Relaxed surfaces of IrPd4Li3Cd4In4 (Fm-3m)

Miller indices refer to the conventional cell with roughly a = 12.9 Å. A slab's termination, or an adsorbate's site, needn't be the most stable one. Unless it was free, the lattice is the bulk crystal's, which may come from another functional.

A (110) slab with H added as an adsorbate (Cd16HIn16Ir4Li12Pd16), relaxed in RPBE with the first 32 atoms held:
65
Lattice="9.3854 0 0 0 13.273 0 0 0 21.4549" pbc="T T F"
Li 2.397 0 5.817
Li 6.988 0 5.817
In 4.693 1.717 5.835
In 4.693 11.556 5.835
Cd 0 1.628 5.856
In 0 4.82 5.895
Li 2.334 6.636 5.927
Li 7.051 6.636 5.927
In 0 8.453 5.895
Cd 0 11.645 5.856
Cd 4.693 4.925 6.014
Cd 4.693 8.348 6.014
Pd 2.365 3.257 6.093
Pd 7.021 3.257 6.093
Pd 2.365 10.016 6.093
Pd 7.021 10.016 6.093
Pd 0 0 8.322
Ir 4.693 0 8.322
In 2.328 1.672 8.322
In 7.058 1.672 8.322
Pd 0 3.318 8.322
Li 4.693 3.369 8.322
Cd 2.379 5 8.322
Cd 7.007 5 8.322
Pd 0 6.636 8.322
Ir 4.693 6.636 8.322
Cd 2.379 8.273 8.322
Cd 7.007 8.273 8.322
Li 4.693 9.904 8.322
Pd 0 9.955 8.322
In 2.328 11.601 8.322
In 7.058 11.601 8.322
In 4.693 1.683 10.622
In 0.001 4.899 10.595
Cd 4.693 5.034 10.583
Li 2.329 6.636 10.634
Li 7.058 6.637 10.634
Cd 4.693 8.239 10.583
In 0.001 8.374 10.597
In 4.693 11.59 10.623
Cd 0 1.651 10.686
Pd 2.37 3.303 10.707
Pd 7.017 3.303 10.708
Pd 2.369 9.971 10.707
Pd 7.017 9.97 10.707
Cd 0 11.62 10.684
Li 2.278 -0.001 10.804
Li 7.107 0 10.803
Ir 0.003 6.636 12.683
Pd 4.695 0.002 12.765
Pd 4.695 3.386 12.819
Pd 4.694 9.886 12.82
Pd 4.696 6.636 12.922
Ir 0.003 13.268 12.911
In 2.366 5.037 13.147
In 7.025 5.037 13.146
In 2.365 8.235 13.146
In 7.025 8.236 13.147
Cd 2.339 1.592 13.216
Cd 7.051 1.591 13.215
Li 0.003 3.262 13.15
Li 0.002 10.02 13.157
Cd 2.344 11.68 13.215
Cd 7.046 11.68 13.215
H 0.005 13.251 14.522

A (110) slab with H added as an adsorbate (Cd16HIn16Ir4Li12Pd16), relaxed in RPBE with the first 32 atoms held:
65
Lattice="9.3854 0 0 0 13.273 0 0 0 21.4549" pbc="T T F"
Cd 2.335 1.589 5.746
Cd 7.051 1.589 5.746
Cd 2.335 11.684 5.746
Cd 7.051 11.684 5.746
Li 0 3.255 5.788
In 2.364 5.026 5.778
In 7.022 5.026 5.778
In 2.364 8.247 5.778
In 7.022 8.247 5.778
Li 0 10.018 5.788
Pd 4.693 6.636 6.005
Ir 0 0 6.099
Pd 4.693 0 6.126
Pd 4.693 3.387 6.084
Pd 4.693 9.886 6.084
Ir 0 6.636 6.197
Li 2.311 0 8.251
Li 7.075 0 8.251
Cd 0 1.636 8.254
In 4.693 1.672 8.268
Pd 2.346 3.318 8.286
Pd 7.039 3.318 8.286
In 0 4.964 8.305
Cd 4.693 5 8.319
Li 2.382 6.636 8.322
Li 7.003 6.636 8.322
In 0 8.309 8.305
Cd 4.693 8.273 8.319
Pd 2.346 9.955 8.286
Pd 7.039 9.955 8.286
Cd 0 11.637 8.254
In 4.693 11.601 8.268
Ir 4.71 13.257 10.39
Pd 9.37 3.273 10.485
Pd 9.383 10.014 10.472
Pd 0.012 0.003 10.632
Li 4.704 3.297 10.649
Cd 2.384 4.978 10.629
Cd 7.018 5.004 10.6
Cd 2.365 8.288 10.631
Li 4.705 9.979 10.648
In 2.367 1.598 10.677
Ir 4.685 6.635 10.676
Cd 7.028 8.27 10.671
In 2.353 11.669 10.687
In 7.051 11.686 10.69
In 7.037 1.621 10.758
Pd 0.011 6.614 10.78
Pd 2.419 3.163 12.893
Pd 7.043 3.375 12.94
Cd 4.65 4.903 12.917
Cd 4.725 8.377 12.932
Pd 2.403 10.044 12.869
Pd 7.014 10.083 12.883
Cd 9.381 1.629 13.048
In 0.149 4.769 13.022
Li 7.098 6.515 13.044
Li 2.326 6.697 13.008
In 9.378 8.535 12.998
In 4.762 1.641 13.121
Cd 0.037 11.655 13.076
In 4.699 11.665 13.106
Li 2.379 0.061 13.463
Li 7.064 13.215 13.572
H 7.53 4.726 13.917

A (110) slab with CH3 added as an adsorbate (CCd16H3In16Ir4Li12Pd16), relaxed in RPBE with the first 32 atoms held:
68
Lattice="9.3854 0 0 0 13.273 0 0 0 21.4549" pbc="T T F"
Li 2.397 0 5.817
Li 6.988 0 5.817
In 4.693 1.717 5.835
In 4.693 11.556 5.835
Cd 0 1.628 5.856
In 0 4.82 5.895
Li 2.334 6.636 5.927
Li 7.051 6.636 5.927
In 0 8.453 5.895
Cd 0 11.645 5.856
Cd 4.693 4.925 6.014
Cd 4.693 8.348 6.014
Pd 2.365 3.257 6.093
Pd 7.021 3.257 6.093
Pd 2.365 10.016 6.093
Pd 7.021 10.016 6.093
Pd 0 0 8.322
Ir 4.693 0 8.322
In 2.328 1.672 8.322
In 7.058 1.672 8.322
Pd 0 3.318 8.322
Li 4.693 3.369 8.322
Cd 2.379 5 8.322
Cd 7.007 5 8.322
Pd 0 6.636 8.322
Ir 4.693 6.636 8.322
Cd 2.379 8.273 8.322
Cd 7.007 8.273 8.322
Li 4.693 9.904 8.322
Pd 0 9.955 8.322
In 2.328 11.601 8.322
In 7.058 11.601 8.322
In 4.693 1.695 10.616
In 0 4.896 10.595
Cd 4.692 5.036 10.575
Li 2.325 6.637 10.634
Li 7.059 6.637 10.634
Cd 4.692 8.237 10.576
In 0 8.379 10.596
In 4.693 11.577 10.613
Cd -0.001 1.613 10.737
Pd 2.359 3.3 10.697
Pd 7.025 3.303 10.695
Pd 2.36 9.972 10.694
Pd 7.025 9.97 10.692
Cd -0.001 11.661 10.742
Li 2.303 0.001 10.773
Li 7.082 0.001 10.781
Ir 0 6.636 12.682
Pd 4.697 13.268 12.744
Pd 4.692 3.419 12.817
Pd 4.692 9.857 12.816
Pd 4.693 6.637 12.916
Ir 9.378 0.009 13.053
Li 0.001 3.289 13.143
In 2.361 8.229 13.15
Cd 2.375 1.606 13.161
Cd 7.012 1.618 13.162
In 2.36 5.044 13.15
In 7.025 5.044 13.151
In 7.025 8.229 13.15
Li 0.002 9.977 13.156
Cd 2.368 11.662 13.155
Cd 7.019 11.651 13.157
C 9.35 0.044 15.21
H 0.253 1.033 15.595
H 0.669 12.588 15.633
H 8.357 13.088 15.62
